Relaxed structures from a DFT study of these cases:
- the added Mo atom (originally bonded to 4 Mo) carrying 1 acac on Mo(110) with an adatom
- the etch reaction Mo(s) + Hacac(g) → Mo(acac)(g) + 0.5 H2(g) of bulk Mo (Im-3m)
- the reaction Mo(acac)* → Mo(acac)(g) at the added Mo atom (originally bonded to 4 Mo) on Mo(110) with an adatom
- the reaction Mo* + Hacac(g) → Mo(acac)(g) + 0.5 H2(g) at the added Mo atom (originally bonded to 4 Mo) on Mo(110) with an adatom
- the reaction Mo* + Hacac(g) → Mo(acac)* + 0.5 H2(g) at the added Mo atom (originally bonded to 4 Mo) on Mo(110) with an adatom

They can include metastable forms and reference structures, such as a clean host or a free molecule. Learned potentials proposed many of the starting structures, and made any amorphous part.

A slab (C5H7Mo76O2), relaxed in r2SCAN+rVV10 with the first 25 atoms held:
90
Lattice="15.7201 0 0 7.8601 11.1158 0 0 0 25" pbc="T T F"
Mo 0 0 6
Mo 3.144 0 6
Mo 6.288 0 6
Mo 9.432 0 6
Mo 12.576 0 6
Mo 1.572 2.223 6
Mo 4.716 2.223 6
Mo 7.86 2.223 6
Mo 11.004 2.223 6
Mo 14.148 2.223 6
Mo 3.144 4.446 6
Mo 6.288 4.446 6
Mo 9.432 4.446 6
Mo 12.576 4.446 6
Mo 15.72 4.446 6
Mo 4.716 6.67 6
Mo 7.86 6.67 6
Mo 11.004 6.67 6
Mo 14.148 6.67 6
Mo 17.292 6.67 6
Mo 6.288 8.893 6
Mo 9.432 8.893 6
Mo 12.576 8.893 6
Mo 15.72 8.893 6
Mo 18.864 8.893 6
Mo 1.57 0.007 8.139
Mo 7.86 0.001 8.15
Mo 14.144 0.005 8.147
Mo 3.14 2.224 8.146
Mo 6.247 2.226 8.125
Mo 9.375 2.238 8.103
Mo 12.603 2.234 8.104
Mo 4.702 4.44 8.127
Mo 10.998 4.434 8.123
Mo 14.185 4.456 8.108
Mo 12.57 6.673 8.143
Mo 15.725 6.673 8.142
Mo 18.873 6.665 8.147
Mo 7.856 8.91 8.11
Mo 10.997 8.894 8.129
Mo 14.146 8.894 8.13
Mo 17.293 8.882 8.124
Mo 20.447 8.893 8.134
Mo 12.573 11.109 8.13
Mo 18.864 11.084 8.118
Mo 15.727 2.223 8.151
Mo 7.861 4.434 8.164
Mo 17.302 4.445 8.152
Mo 9.427 6.649 8.175
Mo 6.297 6.65 8.171
Mo 10.973 2.111 10.169
Mo 4.696 2.205 10.249
Mo 14.142 2.228 10.324
Mo 17.269 2.217 10.286
Mo 3.155 4.445 10.282
Mo 12.614 4.445 10.322
Mo 15.711 4.458 10.279
Mo 11.031 6.673 10.279
Mo 14.16 6.715 10.295
Mo 17.296 6.683 10.284
Mo 20.423 6.686 10.276
Mo 7.853 6.827 10.296
Mo 9.429 8.913 10.292
Mo 12.582 8.919 10.297
Mo 15.717 8.872 10.308
Mo 18.865 8.896 10.299
Mo 22.008 8.918 10.298
Mo 17.276 11.002 10.304
Mo 7.856 11.111 10.298
Mo 11.005 11.096 10.293
Mo 14.133 11.086 10.28
Mo 20.441 11.105 10.331
Mo 7.842 2.167 10.388
Mo 6.316 4.401 10.425
Mo 9.541 4.489 10.615
O 7.949 5.349 11.746
Mo 11.585 3.117 12.108
C 8.537 2.634 12.493
C 7.199 3.235 12.498
C 6.936 4.661 12.456
O 9.597 3.564 12.551
H 6.439 2.661 13.02
H 9.66 0.915 13.163
H 6.058 6.433 13.256
H 7.913 0.778 13.402
C 8.755 1.471 13.432
C 6.308 5.418 13.577
H 5.391 4.918 13.888
H 6.987 5.475 14.436
H 8.87 1.844 14.458

A slab (C5H7Mo76O2), relaxed in r2SCAN+rVV10 with the first 25 atoms held:
90
Lattice="15.7201 0 0 7.8601 11.1158 0 0 0 25" pbc="T T F"
Mo 0 0 6
Mo 3.144 0 6
Mo 6.288 0 6
Mo 9.432 0 6
Mo 12.576 0 6
Mo 1.572 2.223 6
Mo 4.716 2.223 6
Mo 7.86 2.223 6
Mo 11.004 2.223 6
Mo 14.148 2.223 6
Mo 3.144 4.446 6
Mo 6.288 4.446 6
Mo 9.432 4.446 6
Mo 12.576 4.446 6
Mo 15.72 4.446 6
Mo 4.716 6.67 6
Mo 7.86 6.67 6
Mo 11.004 6.67 6
Mo 14.148 6.67 6
Mo 17.292 6.67 6
Mo 6.288 8.893 6
Mo 9.432 8.893 6
Mo 12.576 8.893 6
Mo 15.72 8.893 6
Mo 18.864 8.893 6
Mo 1.571 0.002 8.148
Mo 4.727 0.002 8.144
Mo 6.285 2.219 8.129
Mo 12.593 2.226 8.114
Mo 15.723 2.223 8.147
Mo 7.807 4.433 8.097
Mo 11.017 4.435 8.104
Mo 4.701 4.453 8.144
Mo 14.161 4.454 8.137
Mo 6.286 6.683 8.136
Mo 9.425 6.673 8.128
Mo 12.577 6.678 8.145
Mo 15.719 6.664 8.137
Mo 18.859 6.668 8.142
Mo 7.862 8.893 8.138
Mo 11.01 8.895 8.144
Mo 14.155 8.887 8.143
Mo 17.289 8.9 8.14
Mo 20.431 8.885 8.135
Mo 22 11.113 8.142
Mo 7.866 0.018 8.159
Mo 11.003 0.012 8.158
Mo 3.146 2.225 8.15
Mo 9.438 2.207 8.157
Mo 17.292 4.444 8.152
Mo 6.264 4.474 10.24
Mo 9.344 4.467 10.24
Mo 6.262 0.001 10.271
Mo 1.58 2.216 10.305
Mo 4.711 2.211 10.274
Mo 14.162 2.218 10.267
Mo 12.571 4.444 10.339
Mo 15.711 4.45 10.287
Mo 18.849 4.449 10.29
Mo 11.051 6.634 10.333
Mo 7.846 6.736 10.307
Mo 14.15 6.681 10.298
Mo 17.292 6.68 10.294
Mo 20.429 6.679 10.305
Mo 6.297 8.879 10.297
Mo 9.455 8.884 10.291
Mo 12.58 8.881 10.299
Mo 15.714 8.882 10.274
Mo 18.882 8.86 10.262
Mo 7.878 11.111 10.294
Mo 11.006 11.107 10.291
Mo 20.465 11.108 10.26
Mo 9.434 0.027 10.395
Mo 11.074 2.234 10.4
Mo 7.827 2.207 10.475
Mo 10.491 4.319 12.182
H 17.596 10.308 12.173
C 9.374 1.466 12.345
O 10.552 2.233 12.431
C 8.124 2.126 12.774
C 9.583 0.078 12.903
H 7.3 1.449 12.984
C 8.031 3.374 13.418
H 10.51 0.053 13.477
H 6.479 4.816 13.549
H 16.6 10.869 13.51
O 9.032 4.164 13.601
H 5.914 3.144 13.767
C 6.725 3.839 13.976
H 6.83 3.98 15.054

A slab (C5H7Mo76O2), relaxed in r2SCAN+rVV10 with the first 25 atoms held:
90
Lattice="15.7201 0 0 7.8601 11.1158 0 0 0 25" pbc="T T F"
Mo 0 0 6
Mo 3.144 0 6
Mo 6.288 0 6
Mo 9.432 0 6
Mo 12.576 0 6
Mo 1.572 2.223 6
Mo 4.716 2.223 6
Mo 7.86 2.223 6
Mo 11.004 2.223 6
Mo 14.148 2.223 6
Mo 3.144 4.446 6
Mo 6.288 4.446 6
Mo 9.432 4.446 6
Mo 12.576 4.446 6
Mo 15.72 4.446 6
Mo 4.716 6.67 6
Mo 7.86 6.67 6
Mo 11.004 6.67 6
Mo 14.148 6.67 6
Mo 17.292 6.67 6
Mo 6.288 8.893 6
Mo 9.432 8.893 6
Mo 12.576 8.893 6
Mo 15.72 8.893 6
Mo 18.864 8.893 6
Mo 1.569 0.007 8.14
Mo 4.728 0.001 8.136
Mo 7.864 0.013 8.15
Mo 14.139 0 8.145
Mo 3.147 2.224 8.147
Mo 6.283 2.233 8.129
Mo 12.595 2.229 8.129
Mo 15.725 2.221 8.145
Mo 4.712 4.449 8.145
Mo 7.834 4.43 8.146
Mo 11.003 4.433 8.086
Mo 14.189 4.454 8.114
Mo 9.43 6.662 8.148
Mo 12.575 6.687 8.135
Mo 15.723 6.67 8.137
Mo 18.868 6.668 8.139
Mo 7.859 8.895 8.13
Mo 11.004 8.9 8.13
Mo 14.153 8.886 8.135
Mo 17.291 8.895 8.128
Mo 20.434 8.888 8.127
Mo 11.002 0.01 8.157
Mo 9.432 2.229 8.169
Mo 17.314 4.442 8.152
Mo 6.296 6.666 8.151
Mo 0.005 0.006 10.292
Mo 3.133 -0.001 10.29
Mo 1.572 2.215 10.299
Mo 4.701 2.199 10.265
Mo 14.142 2.222 10.304
Mo 3.141 4.442 10.283
Mo 6.301 4.442 10.334
Mo 12.593 4.487 10.254
Mo 15.709 4.451 10.268
Mo 11.034 6.696 10.317
Mo 14.153 6.713 10.325
Mo 17.296 6.685 10.286
Mo 20.427 6.687 10.276
Mo 7.866 6.767 10.269
Mo 6.289 8.891 10.306
Mo 9.439 8.914 10.29
Mo 12.569 8.88 10.292
Mo 15.694 8.858 10.275
Mo 18.874 8.861 10.278
Mo 14.101 11.109 10.266
Mo 20.46 11.064 10.269
Mo 7.844 2.185 10.423
Mo 11.053 2.153 10.446
Mo 9.46 4.502 10.38
Mo 17.251 11.055 10.366
Mo 11.131 3.962 12.127
H 17.399 10.251 12.207
H 6.335 5.099 12.329
C 9.307 1.401 12.41
O 10.571 1.954 12.524
C 7.991 3.612 12.473
O 9.063 4.472 12.469
C 8.124 2.205 12.651
C 17.129 11.11 12.93
C 6.752 4.277 12.99
H 7.277 1.698 13.097
H 5.958 3.57 13.218
H 16.152 10.837 13.324
H 17.909 10.986 13.684
H 7.002 4.862 13.881

A molecule (C5H7MoO2, net moment 3 μB), relaxed in r2SCAN+rVV10:
15
C5H7MoO2
Mo -0.954 -2.576 -0.722
O -1.611 -1.379 0.611
C -1.013 -0.197 0.802
C -1.64 0.619 1.884
C 0.091 0.242 0.07
C 0.8 -0.373 -0.964
C 1.969 0.269 -1.634
O 0.505 -1.584 -1.452
H -1.131 1.574 2
H -1.605 0.088 2.84
H -2.694 0.81 1.664
H 0.458 1.222 0.348
H 2.173 1.251 -1.213
H 1.788 0.382 -2.707
H 2.865 -0.349 -1.526

A molecule (C5H7MoO2, net moment 5 μB), relaxed in r2SCAN+rVV10:
15
C5H7MoO2
Mo 1.628 1.107 -2.43
O 2.004 0.626 -0.293
C 1.174 0.171 0.545
C 1.688 -0.069 1.936
C -0.176 -0.116 0.251
C -0.79 0.053 -0.981
C -2.237 -0.292 -1.162
O -0.233 0.499 -2.059
H 2.528 -0.764 1.89
H 0.926 -0.463 2.605
H 2.075 0.869 2.338
H -0.789 -0.502 1.053
H -2.332 -1.048 -1.944
H -2.778 0.591 -1.506
H -2.688 -0.661 -0.244

A molecule (C5H7MoO2, net moment 3 μB), relaxed in r2SCAN+rVV10:
15
C5H7MoO2
Mo 0.167 -2.42 -1.508
O 1.39 -0.954 -1.45
C 1.127 0.097 -0.667
C 2.166 1.176 -0.704
C -0.013 0.203 0.13
C -1.089 -0.666 0.311
C -2.224 -0.333 1.23
O -1.202 -1.845 -0.307
H 2.613 1.338 0.28
H 1.744 2.13 -1.031
H 2.959 0.898 -1.396
H -0.074 1.121 0.706
H -2.939 -1.153 1.242
H -2.748 0.573 0.912
H -1.878 -0.165 2.253
